Relaxed point defects in ScTi2N3 (C2/m)

Each is one defect in a periodic cell, named by the atoms that it adds and removes. Nearby atoms may have rearranged, and its site needn't be the most stable one. Unless it was free, the lattice is the bulk crystal's, which may come from another functional.

One N vacancy (N47Sc16Ti32), relaxed in r2SCAN:
95
Lattice="10.5491 0 -0.0086 -1.7621 9.131 4.9911 -1.7621 -9.131 4.9911" pbc="T T T"
Ti 2.627 0.017 0.028
Ti 7.909 0.015 0.021
N 3.504 -1.501 1.289
N 8.776 -1.491 1.277
N 0.906 0.006 1.298
N 6.182 -0.006 1.295
N 3.497 1.498 1.283
N 8.783 1.502 1.281
Ti 1.742 -4.557 2.491
Ti -0.874 -3.049 2.489
Ti 4.395 -3.034 2.488
Ti 1.753 -1.53 2.488
Ti 7.036 -1.536 2.502
Ti -0.853 0.015 2.482
Ti 4.415 0.01 2.487
Ti 7.041 1.527 2.483
Ti 4.363 3.028 2.488
Ti 9.595 3.033 2.523
Ti 1.793 4.624 2.53
Ti 1.806 1.431 2.551
N 2.641 -6.062 3.706
N 7.924 -6.056 3.696
N -0.033 -4.562 3.687
N 5.236 -4.563 3.68
N 2.648 -3.077 3.703
N 7.914 -3.055 3.689
N 0.013 -1.494 3.7
N 5.288 -1.497 3.702
N 2.61 -0.004 3.701
N 7.878 0.003 3.678
N 0.013 1.5 3.696
N 5.289 1.491 3.703
N 2.643 3.061 3.693
N 7.927 3.068 3.697
N -0.024 4.561 3.676
N 5.239 4.567 3.685
N 2.645 6.058 3.702
N 7.922 6.059 3.694
Sc 8.772 -7.641 4.947
Ti 8.746 -4.491 4.884
Sc 3.515 -7.61 4.991
Sc 0.916 -6.088 4.952
Sc 6.162 -6.086 4.983
Ti 3.508 -4.566 5.003
Sc 0.866 -3.047 4.992
Sc 6.137 -3.044 4.992
Sc -1.76 -1.512 4.997
Sc 3.507 -1.523 4.982
Ti 0.866 0.01 5.001
Ti 6.138 -0.003 4.998
Sc -1.76 1.519 4.996
Sc 3.518 1.531 5.001
Sc 0.877 3.041 4.967
Sc 6.158 3.045 4.971
Ti 3.51 4.56 4.99
Ti 8.793 4.571 4.961
Sc 0.866 6.087 4.99
Sc 6.145 6.095 4.982
Sc -1.758 7.603 4.993
Sc 3.506 7.607 4.975
N 4.376 -6.061 6.274
N 1.774 -4.567 6.286
N 7.064 -4.568 6.277
N -0.901 -3.084 6.267
N 4.374 -3.061 6.277
N 1.74 -1.497 6.284
N 7.012 -1.491 6.27
N -0.857 0.002 6.291
N 4.417 -0.001 6.291
N 1.74 1.497 6.279
N 7.013 1.496 6.27
N -0.898 3.073 6.277
N 4.376 3.073 6.273
N 1.779 4.564 6.289
N 7.052 4.568 6.282
N -0.898 6.064 6.274
N 4.373 6.064 6.271
Ti 5.271 -4.565 7.473
Ti -2.635 -3.058 7.469
Ti 2.633 -3.064 7.472
Ti -0.012 -1.526 7.477
Ti 5.274 -1.52 7.489
Ti -2.623 0.006 7.486
Ti 2.655 -0.004 7.483
Ti -0.007 1.507 7.488
Ti 5.279 1.543 7.481
Ti 2.608 3.044 7.493
Ti 7.897 3.04 7.493
Ti 5.264 4.559 7.474
N -1.749 -1.496 8.689
N 3.526 -1.492 8.69
N 0.847 0.003 8.676
N 6.12 0.007 8.681
N -1.751 1.499 8.696
N 3.521 1.497 8.69
